Relaxed structures from a DFT study of a free-standing (10-10) film of 6 cation layers cut from wurtzite (P63mc) ZnO; 2×1 cell, with 2 × (O replaced by 2 F) on each face per 34 Å² cell

They can include metastable forms, forms that only their symmetry keeps from distorting, and reference structures, such as a clean host or a free molecule. Many lattices were held, and may come from another functional. Learned potentials proposed many of the starting structures, and made any amorphous part.

A film (8 F, 20 O and 24 Zn atoms), relaxed in r2SCAN+rVV10:
52
Lattice="6.4613 0 0 0 5.2 0 0 0 32.5" pbc="T T F"
F 1.397 5.133 7.018
F 4.73 4.828 7.587
Zn 2.934 0.116 8.187
Zn 0.014 5.038 8.373
O 3.187 1.902 8.804
F 6.428 1.836 8.973
O 1.56 4.568 9.58
Zn 4.687 2.409 9.734
Zn 1.712 2.649 9.696
F 5.139 4.353 10.01
Zn 1.612 5.197 11.424
O 1.609 1.969 11.559
O 4.855 1.95 11.63
Zn 4.877 0.014 11.79
Zn 0.029 2.605 12.512
Zn 3.203 2.585 12.517
O 0.079 4.574 12.545
O 3.195 4.564 12.486
O 0 1.97 14.384
O 3.236 1.963 14.383
Zn 0.03 5.197 14.404
Zn 3.219 5.186 14.367
Zn 1.616 2.589 15.308
Zn 4.851 2.591 15.324
O 1.633 4.56 15.333
O 4.848 4.571 15.301
O 1.607 1.96 17.167
O 4.854 1.97 17.199
Zn 1.625 5.188 17.193
Zn 4.852 5.19 17.176
Zn 0.021 2.585 18.133
Zn 3.21 2.596 18.096
O 0.005 4.562 18.117
O 3.242 4.569 18.117
Zn 3.211 0.002 19.988
O 0.045 1.962 20.015
O 3.161 1.971 19.955
Zn 0.037 5.183 19.984
Zn 4.824 2.611 20.711
O 4.847 4.548 20.871
O 1.631 4.567 20.942
Zn 1.628 2.595 21.075
F 4.563 1.75 22.491
Zn 1.527 0.048 22.805
Zn 5.013 5.005 22.767
O 1.682 1.966 22.92
F 3.273 4.434 23.528
O 0.054 4.5 23.696
Zn 3.229 2.435 24.127
Zn 0.31 2.714 24.313
F 4.975 2.228 24.913
F 1.847 2.528 25.482

A film (8 F, 20 O and 24 Zn atoms), relaxed in r2SCAN+rVV10:
52
Lattice="6.4613 0 0 0 5.2 0 0 0 32.2" pbc="T T F"
F 1.46 0.096 6.988
F 4.691 0.106 6.987
Zn 3.118 5.139 8.104
Zn 6.348 5.139 8.103
F 3.186 1.961 8.699
F 6.422 1.96 8.701
O 1.626 4.601 9.396
O 4.855 4.6 9.391
Zn 1.571 2.727 9.578
Zn 4.801 2.725 9.569
Zn 1.616 5.19 11.248
Zn 4.844 5.189 11.241
O 1.598 1.965 11.348
O 4.825 1.964 11.339
O 3.232 4.574 12.225
O 6.458 4.574 12.221
Zn 3.216 2.603 12.288
Zn 6.439 2.603 12.281
O 3.227 1.963 14.136
O 6.439 1.962 14.128
Zn 3.229 5.186 14.094
Zn 6.449 5.186 14.088
Zn 1.599 2.591 15.041
O 1.607 4.565 15.025
O 4.841 4.566 15.046
Zn 4.837 2.59 15.082
O 1.594 1.956 16.896
O 4.844 1.967 16.949
Zn 1.607 5.183 16.892
Zn 4.843 5.188 16.916
Zn 3.193 2.593 17.831
O 0.001 4.559 17.845
O 3.219 4.567 17.834
Zn 0.016 2.583 17.873
O 3.151 1.966 19.688
Zn 0.033 5.18 19.712
Zn 3.199 5.197 19.707
O 0.039 1.958 19.751
Zn 4.816 2.606 20.442
O 4.836 4.545 20.592
O 1.625 4.562 20.672
Zn 1.622 2.59 20.812
F 4.556 1.747 22.221
Zn 1.521 0.041 22.536
Zn 5.002 5.002 22.489
O 1.676 1.96 22.655
F 3.266 4.431 23.264
O 0.041 4.495 23.419
Zn 3.219 2.432 23.866
Zn 0.297 2.71 24.038
F 4.964 2.222 24.646
F 1.831 2.532 25.213

A film (8 F, 20 O and 24 Zn atoms), relaxed in r2SCAN+rVV10:
52
Lattice="6.4613 0 0 0 5.2 0 0 0 32.2" pbc="T T F"
F 1.394 5.141 6.986
F 4.727 4.834 7.558
Zn 2.931 0.126 8.156
Zn 0.01 5.043 8.342
O 3.186 1.909 8.778
F 6.424 1.844 8.939
O 1.555 4.575 9.548
Zn 4.686 2.413 9.712
Zn 1.708 2.656 9.663
F 5.136 4.358 9.984
Zn 1.608 0.004 11.391
O 1.604 1.976 11.528
O 4.854 1.957 11.609
Zn 4.874 0.019 11.763
Zn 0.03 2.611 12.493
Zn 3.196 2.589 12.49
O 0.079 4.58 12.515
O 3.19 4.569 12.452
Zn 3.211 5.189 14.332
Zn 0.034 0.003 14.373
O 0.009 1.977 14.366
O 3.227 1.967 14.357
Zn 1.62 2.589 15.311
Zn 4.846 2.594 15.286
O 1.632 4.563 15.307
O 4.845 4.574 15.255
Zn 4.848 5.195 17.122
O 1.62 1.97 17.178
O 4.848 1.972 17.156
Zn 1.625 5.196 17.163
Zn 3.24 2.59 18.114
Zn 6.459 2.591 18.11
O 3.246 4.567 18.076
O 6.458 4.569 18.068
Zn 0.002 0.009 19.917
Zn 3.241 0.01 19.923
O 0 1.981 19.979
O 3.234 1.981 19.982
O 1.62 4.572 20.856
O 4.853 4.57 20.865
Zn 1.616 2.595 20.957
Zn 4.849 2.594 20.962
Zn 1.621 0.131 22.627
Zn 4.853 0.13 22.635
O 1.611 2.007 22.81
O 4.843 2.006 22.815
F 0.009 4.564 23.502
F 3.235 4.564 23.5
Zn 0.023 2.542 24.094
Zn 3.253 2.542 24.094
F 1.647 2.705 25.214
F 4.878 2.714 25.213
